Relaxed structures: P4mm BaTiO3(110) on P41212 SiO2(100)

3 cells of BaTiO3(110) on 2 of SiO2(100), with [1-11] along [001]; the film is strained by +1.0% and −1.2% in the plane and +0.8% along its normal. The learned potential PET-MAD placed the film on the substrate, for up to three pairs of terminations. DFT then relaxed up to 6 Å on each side of the interface, with the rest of the substrate held and the rest of the film rigid, and the same atoms of each slab alone.

The interface (21 Ba, 127 O, 32 Si and 21 Ti atoms), relaxed in r2SCAN+rVV10:
201
Lattice="0 6.8552 0 -9.9073 0 0 0 0 51.84" pbc="T T F"
O -8.771 3.572 6.512
O -3.817 3.572 6.512
O -9.279 6.293 6.991
O -4.325 6.293 6.991
O -6.868 5.474 7.071
O -1.915 5.474 7.071
Si -8.415 4.84 7.274
Si -3.462 4.84 7.274
Si -5.82 6.593 7.316
Si -0.867 6.593 7.316
O -6.242 1.179 7.782
O -1.288 1.179 7.782
O -8.565 4.765 8.931
O -3.611 4.765 8.931
Si -6.471 1.758 9.307
Si -1.517 1.758 9.307
O -8.001 2.177 9.504
O -3.048 2.177 9.504
O -5.515 3.012 9.591
O -0.561 3.012 9.591
Si -8.929 3.47 9.813
Si -3.975 3.47 9.813
O -6.112 0.462 10.216
O -1.158 0.462 10.216
O -8.733 3.877 11.363
O -3.779 3.877 11.363
Si -5.918 0 11.758
Si -0.964 0 11.758
O -9.338 6.405 11.969
O -4.385 6.405 11.969
O -6.862 5.591 12.097
O -1.908 5.591 12.097
Si -8.395 5.141 12.307
Si -3.441 5.141 12.307
O -6.256 1.264 12.702
O -1.303 1.264 12.702
O -8.605 4.691 13.84
O -3.651 4.691 13.84
Si -6.466 1.714 14.235
Si -1.513 1.714 14.235
O -7.999 2.164 14.445
O -3.046 2.164 14.445
O -5.523 2.978 14.573
O -0.569 2.978 14.573
Si -8.943 3.428 14.783
Si -3.989 3.428 14.783
O -6.128 0.45 15.179
O -1.174 0.45 15.179
O -8.733 3.877 16.317
O -3.779 3.877 16.317
Si -5.918 0 16.712
Si -0.964 0 16.712
O -9.338 6.405 16.922
O -4.385 6.405 16.922
O -6.862 5.591 17.05
O -1.908 5.591 17.05
Si -8.395 5.141 17.26
Si -3.441 5.141 17.26
O -6.256 1.264 17.656
O -1.303 1.264 17.656
O -8.605 4.691 18.794
O -3.651 4.691 18.794
Si -6.466 1.714 19.189
Si -1.513 1.714 19.189
O -7.999 2.164 19.399
O -3.046 2.164 19.399
O -5.523 2.978 19.527
O -0.569 2.978 19.527
Si -8.943 3.428 19.737
Si -3.989 3.428 19.737
O -1.153 0.528 20.206
O -6.117 0.556 20.253
O -8.688 3.831 21.267
O -3.786 3.833 21.28
Si -0.836 6.707 21.627
O -1.724 5.358 21.685
O -9.16 6.401 21.677
O -4.199 6.414 21.692
Si -5.778 6.782 21.699
O -6.688 5.452 21.834
Si -8.242 5.137 22.099
Si -3.275 5.143 22.065
O -1.273 0.7 22.918
O -6.098 0.838 22.989
O -8.519 4.779 23.641
O -5.512 3.26 23.736
O -3.418 4.862 23.659
O -0.568 3.012 23.862
O -3.07 2.241 23.993
Si -1.536 1.728 24.119
Si -6.333 1.919 24.168
O -7.94 2.229 24.206
Si -4.024 3.508 24.325
Si -9.008 3.452 24.395
O -1.255 1.154 25.605
O -5.819 1.518 25.649
O -4.068 3.784 25.912
O -9.176 3.69 25.973
O -7.522 6.004 26.019
Ba -5.073 6.026 26.913
Ba -8.276 1.383 27.066
O -3.469 1.391 27.241
Ba -1.649 3.704 27.157
Ti -8.136 4.881 27.153
O -0.225 6.031 27.247
Ti -1.627 0.317 27.344
Ti -4.94 2.538 27.269
O -6.66 3.718 27.273
O -5.901 1.386 28.543
O -0.939 1.451 28.549
O -2.641 5.957 28.452
O -4.23 3.664 28.593
O -9.223 3.683 28.693
O -7.546 6.001 28.702
Ti -6.577 0.242 29.967
O -8.391 1.437 30.02
Ba -3.372 1.411 30.033
Ti -9.823 2.612 30.028
Ba -6.639 3.695 30.003
O -1.806 3.73 29.974
Ti -3.291 4.84 29.996
O -5.074 5.999 29.976
Ba -0.01 5.988 30.03
O -2.599 5.969 31.343
O -5.877 1.409 31.39
O -0.969 1.393 31.44
O -9.21 3.693 31.442
O -4.226 3.704 31.425
O -7.529 5.976 31.461
Ti -1.588 0.302 32.832
Ba -8.283 1.422 32.833
O -3.458 1.425 32.834
Ti -4.891 2.587 32.832
O -6.76 3.71 32.834
Ba -1.678 3.707 32.833
Ti -8.193 4.873 32.832
Ba -4.981 5.992 32.833
O -0.156 5.995 32.834
O -0.955 1.394 34.23
O -4.257 3.679 34.23
O -7.56 5.965 34.23
O -5.908 1.394 34.273
O -9.21 3.679 34.273
O -2.606 5.965 34.273
Ti -6.542 0.302 35.666
O -8.412 1.425 35.667
Ba -3.33 1.422 35.666
Ti -9.844 2.587 35.666
Ba -6.632 3.707 35.666
O -1.807 3.71 35.667
Ti -3.239 4.873 35.666
O -5.109 5.995 35.667
Ba -0.027 5.992 35.666
O -5.909 1.394 37.063
O -0.954 1.394 37.107
O -9.211 3.679 37.063
O -4.257 3.679 37.107
O -7.559 5.965 37.107
O -2.606 5.965 37.063
Ti -1.588 0.302 38.499
Ba -8.283 1.422 38.5
O -3.458 1.425 38.501
Ti -4.891 2.587 38.499
O -6.76 3.71 38.501
Ba -1.678 3.707 38.5
Ti -8.193 4.873 38.499
Ba -4.981 5.992 38.5
O -0.156 5.995 38.501
O -5.908 1.394 39.94
O -0.955 1.394 39.897
O -9.21 3.679 39.94
O -4.257 3.679 39.897
O -7.56 5.965 39.897
O -2.606 5.965 39.94
Ba -3.344 1.411 41.299
Ba -6.647 3.696 41.299
Ba -0.042 5.981 41.299
Ti -6.545 0.31 41.355
O -8.397 1.431 41.351
Ti -9.848 2.595 41.355
O -1.792 3.716 41.351
Ti -3.243 4.88 41.355
O -5.095 6.001 41.351
O -0.957 1.374 42.657
O -4.26 3.659 42.657
O -7.562 5.944 42.657
O -5.972 1.322 42.82
O -9.275 3.607 42.82
O -2.67 5.892 42.82
Ti -1.556 0.423 44.07
Ti -4.858 2.708 44.07
Ti -8.16 4.993 44.07
O -3.494 1.33 44.154
O -6.796 3.615 44.154
O -0.192 5.9 44.154
Ba -8.335 1.418 44.299
Ba -1.73 3.703 44.299
Ba -5.032 5.988 44.299
O -0.924 1.446 45.329
O -4.226 3.731 45.329
O -7.529 6.016 45.329

The strained slab of P4mm BaTiO3(110) alone (21 Ba, 63 O and 21 Ti atoms), relaxed in r2SCAN+rVV10:
105
Lattice="0 6.8552 0 -9.9073 0 0 0 0 33.6" pbc="T T F"
O -9.16 3.556 7.122
O -7.503 5.933 7.142
O -4.098 3.808 7.162
O -0.777 6.427 7.624
Ba -1.591 3.887 8.049
Ba -8.413 1.243 8.14
O -3.47 1.313 8.066
Ti -8.097 4.567 8.097
Ba -5.136 5.986 8.12
O -6.59 3.479 8.307
Ti -4.789 2.762 8.366
Ti -1.924 0.411 8.624
O -5.844 1.3 9.658
O -0.935 1.525 9.652
O -2.595 5.954 9.705
O -4.171 3.645 9.819
O -9.234 3.808 9.785
O -7.505 5.961 9.827
Ti -6.566 0.231 11.008
O -8.404 1.475 11.079
Ti -9.839 2.667 11.111
O -5.044 5.967 11.137
Ba -6.647 3.677 11.155
O -1.78 3.743 11.165
Ti -3.277 4.827 11.236
Ba -9.881 6.02 11.202
Ba -3.409 1.425 11.262
O -5.851 1.44 12.542
O -2.587 5.98 12.539
O -0.967 1.389 12.579
O -9.206 3.696 12.558
O -4.197 3.719 12.594
O -7.551 5.973 12.618
Ti -1.586 0.305 13.985
Ba -8.281 1.425 13.986
O -3.456 1.427 13.987
Ti -4.889 2.59 13.985
O -6.758 3.712 13.987
Ba -1.676 3.71 13.986
Ti -8.191 4.875 13.985
Ba -4.979 5.995 13.986
O -0.153 5.997 13.987
O -5.906 1.397 15.426
O -0.953 1.397 15.382
O -9.208 3.682 15.426
O -4.255 3.682 15.382
O -7.558 5.967 15.382
O -2.603 5.967 15.426
Ti -6.54 0.305 16.819
O -8.409 1.427 16.82
Ba -3.327 1.425 16.819
Ti -9.842 2.59 16.819
Ba -6.63 3.71 16.819
O -1.805 3.712 16.82
Ti -3.237 4.875 16.819
O -5.107 5.997 16.82
Ba -0.025 5.995 16.819
O -5.907 1.397 18.216
O -9.209 3.682 18.216
O -2.604 5.967 18.216
O -0.952 1.397 18.26
O -4.255 3.682 18.26
O -7.557 5.967 18.26
Ti -1.586 0.305 19.652
Ba -8.281 1.425 19.653
O -3.456 1.427 19.654
Ti -4.889 2.59 19.652
O -6.758 3.712 19.654
Ba -1.676 3.71 19.653
Ti -8.191 4.875 19.652
Ba -4.979 5.995 19.653
O -0.153 5.997 19.654
O -0.953 1.397 21.05
O -4.255 3.682 21.05
O -7.558 5.967 21.05
O -5.906 1.397 21.093
O -9.208 3.682 21.093
O -2.603 5.967 21.093
Ti -6.543 0.313 22.508
O -8.395 1.434 22.504
Ba -3.342 1.414 22.452
Ti -9.846 2.598 22.508
Ba -6.645 3.699 22.452
O -1.79 3.719 22.504
Ti -3.241 4.883 22.508
O -5.092 6.004 22.504
Ba -0.04 5.984 22.452
O -0.955 1.377 23.81
O -4.258 3.662 23.81
O -7.56 5.947 23.81
O -5.97 1.325 23.973
O -9.273 3.61 23.973
O -2.668 5.895 23.973
Ti -1.553 0.426 25.223
Ti -4.856 2.711 25.223
Ti -8.158 4.996 25.223
O -3.492 1.333 25.307
O -6.794 3.618 25.307
O -0.19 5.903 25.307
Ba -8.333 1.421 25.452
Ba -1.728 3.706 25.452
Ba -5.03 5.991 25.452
O -0.922 1.449 26.482
O -4.224 3.734 26.482
O -7.527 6.019 26.482

The interface (21 Ba, 127 O, 32 Si and 21 Ti atoms), relaxed in r2SCAN+rVV10:
201
Lattice="0 6.8552 0 -9.9073 0 0 0 0 53.76" pbc="T T F"
O -6.232 0.324 6.777
O -1.278 0.324 6.777
Si -5.951 0.175 8.255
Si -0.997 0.175 8.255
O -9.335 6.581 8.724
O -4.381 6.581 8.724
O -6.78 5.717 9.037
O -1.826 5.717 9.037
O -6.258 1.395 9.324
O -1.304 1.395 9.324
Si -8.303 5.606 9.329
Si -3.35 5.606 9.329
O -8.747 4.533 10.377
O -3.793 4.533 10.377
Si -6.527 1.703 10.863
Si -1.573 1.703 10.863
O -8.092 2.079 11.097
O -3.138 2.079 11.097
O -5.633 2.967 11.343
O -0.68 2.967 11.343
Si -9.031 3.332 11.454
Si -4.078 3.332 11.454
O -6.164 0.414 11.776
O -1.21 0.414 11.776
O -8.733 3.877 12.928
O -3.779 3.877 12.928
Si -5.918 0 13.323
Si -0.964 0 13.323
O -9.338 6.405 13.533
O -4.385 6.405 13.533
O -6.862 5.591 13.661
O -1.908 5.591 13.661
Si -8.395 5.141 13.871
Si -3.441 5.141 13.871
O -6.256 1.264 14.266
O -1.303 1.264 14.266
O -8.605 4.691 15.404
O -3.651 4.691 15.404
Si -6.466 1.714 15.8
Si -1.513 1.714 15.8
O -7.999 2.164 16.01
O -3.046 2.164 16.01
O -5.523 2.978 16.138
O -0.569 2.978 16.138
Si -8.943 3.428 16.348
Si -3.989 3.428 16.348
O -6.128 0.45 16.743
O -1.174 0.45 16.743
O -8.733 3.877 17.881
O -3.779 3.877 17.881
Si -5.918 0 18.276
Si -0.964 0 18.276
O -9.338 6.405 18.487
O -4.385 6.405 18.487
O -6.862 5.591 18.615
O -1.908 5.591 18.615
Si -8.395 5.141 18.825
Si -3.441 5.141 18.825
O -6.256 1.264 19.22
O -1.303 1.264 19.22
O -8.605 4.691 20.358
O -3.651 4.691 20.358
Si -6.466 1.714 20.753
Si -1.513 1.714 20.753
O -7.999 2.164 20.963
O -3.046 2.164 20.963
O -5.523 2.978 21.091
O -0.569 2.978 21.091
Si -8.943 3.428 21.302
Si -3.989 3.428 21.302
O -1.143 0.548 21.81
O -6.137 0.56 21.825
O -8.697 3.82 22.835
O -3.72 3.819 22.833
O -4.137 6.386 23.09
O -9.094 6.372 23.217
Si -5.713 6.727 23.219
Si -0.759 6.746 23.236
O -6.632 5.398 23.357
O -1.682 5.42 23.386
Si -3.253 5.147 23.619
Si -8.191 5.108 23.658
O -0.996 0.801 24.538
O -5.873 0.696 24.592
O -7.886 2.158 25.204
O -8.4 4.761 25.224
O -3.579 4.884 25.183
O -2.923 2.287 25.308
O -5.428 3.05 25.649
Si -6.399 1.737 25.708
Si -1.461 1.732 25.758
O -0.415 2.996 25.862
Si -8.732 3.335 25.931
Si -3.882 3.456 25.888
O -1.589 1.119 27.247
O -6.42 1.163 27.227
O -8.232 3.401 27.456
O -3.533 3.584 27.45
O 0.001 5.66 27.563
Ba -7.425 5.773 28.448
Ti -0.628 6.838 28.616
Ba -4.006 1.16 28.704
Ba -0.753 3.446 28.721
O -9.048 1.1 28.807
Ti -7.27 2.353 28.852
O -5.809 3.474 28.853
O -2.576 5.72 28.857
Ti -3.969 4.559 29.043
O -6.563 1.144 30.097
O -5.013 5.764 30.061
O -1.687 1.204 30.213
O -8.219 3.416 30.176
O -3.293 3.437 30.246
O -9.878 5.682 30.257
Ti -8.922 4.615 31.539
Ti -5.634 0.006 31.599
Ba -8.987 1.14 31.562
O -4.152 1.115 31.56
Ti -2.263 2.235 31.618
Ba -5.736 3.429 31.646
O -0.824 3.399 31.614
O -7.418 5.702 31.572
Ba -2.324 5.731 31.633
O -4.935 5.726 32.93
O -6.569 1.137 32.996
O -1.639 1.139 33.012
O -8.214 3.427 32.996
O -3.3 3.44 33.046
O -9.87 5.721 33.045
O -9.101 1.132 34.423
Ba -4.019 1.135 34.422
Ti -7.231 2.254 34.422
O -5.798 3.417 34.423
Ba -0.716 3.42 34.422
Ti -3.928 4.539 34.422
Ba -7.321 5.705 34.422
O -2.496 5.702 34.423
Ti -0.626 6.824 34.422
O -6.598 1.162 35.819
O -3.295 3.447 35.819
O -9.9 5.733 35.819
O -1.644 1.162 35.862
O -8.248 3.447 35.862
O -4.946 5.733 35.862
Ba -8.972 1.135 37.256
O -4.147 1.132 37.257
Ti -2.277 2.254 37.255
Ba -5.67 3.42 37.256
O -0.845 3.417 37.257
Ti -8.882 4.539 37.255
O -7.449 5.702 37.257
Ba -2.367 5.705 37.256
Ti -5.58 6.824 37.255
O -6.597 1.162 38.696
O -1.644 1.162 38.652
O -8.249 3.447 38.652
O -3.295 3.447 38.696
O -9.899 5.733 38.696
O -4.946 5.733 38.652
O -9.101 1.132 40.09
Ba -4.019 1.135 40.089
Ti -7.231 2.254 40.089
O -5.798 3.417 40.09
Ba -0.716 3.42 40.089
Ti -3.928 4.539 40.089
Ba -7.321 5.705 40.089
O -2.496 5.702 40.09
Ti -0.626 6.824 40.089
O -6.598 1.162 41.486
O -1.644 1.162 41.53
O -8.248 3.447 41.53
O -3.295 3.447 41.486
O -9.9 5.733 41.486
O -4.946 5.733 41.53
Ba -8.987 1.146 42.889
O -4.132 1.125 42.941
Ti -2.281 2.247 42.944
Ba -5.685 3.431 42.889
O -0.83 3.41 42.941
Ti -8.885 4.532 42.944
O -7.435 5.696 42.941
Ba -2.382 5.716 42.889
Ti -5.583 6.817 42.944
O -6.6 1.182 44.246
O -3.298 3.467 44.246
O -9.902 5.753 44.246
O -1.708 1.235 44.41
O -8.313 3.52 44.41
O -5.01 5.805 44.41
O -9.137 1.227 45.744
Ti -7.198 2.134 45.66
O -5.834 3.512 45.744
Ti -3.896 4.418 45.66
O -2.532 5.797 45.744
Ti -0.593 6.704 45.66
Ba -4.07 1.139 45.888
Ba -0.768 3.424 45.888
Ba -7.373 5.709 45.888
O -6.567 1.111 46.919
O -3.264 3.396 46.919
O -9.869 5.681 46.919
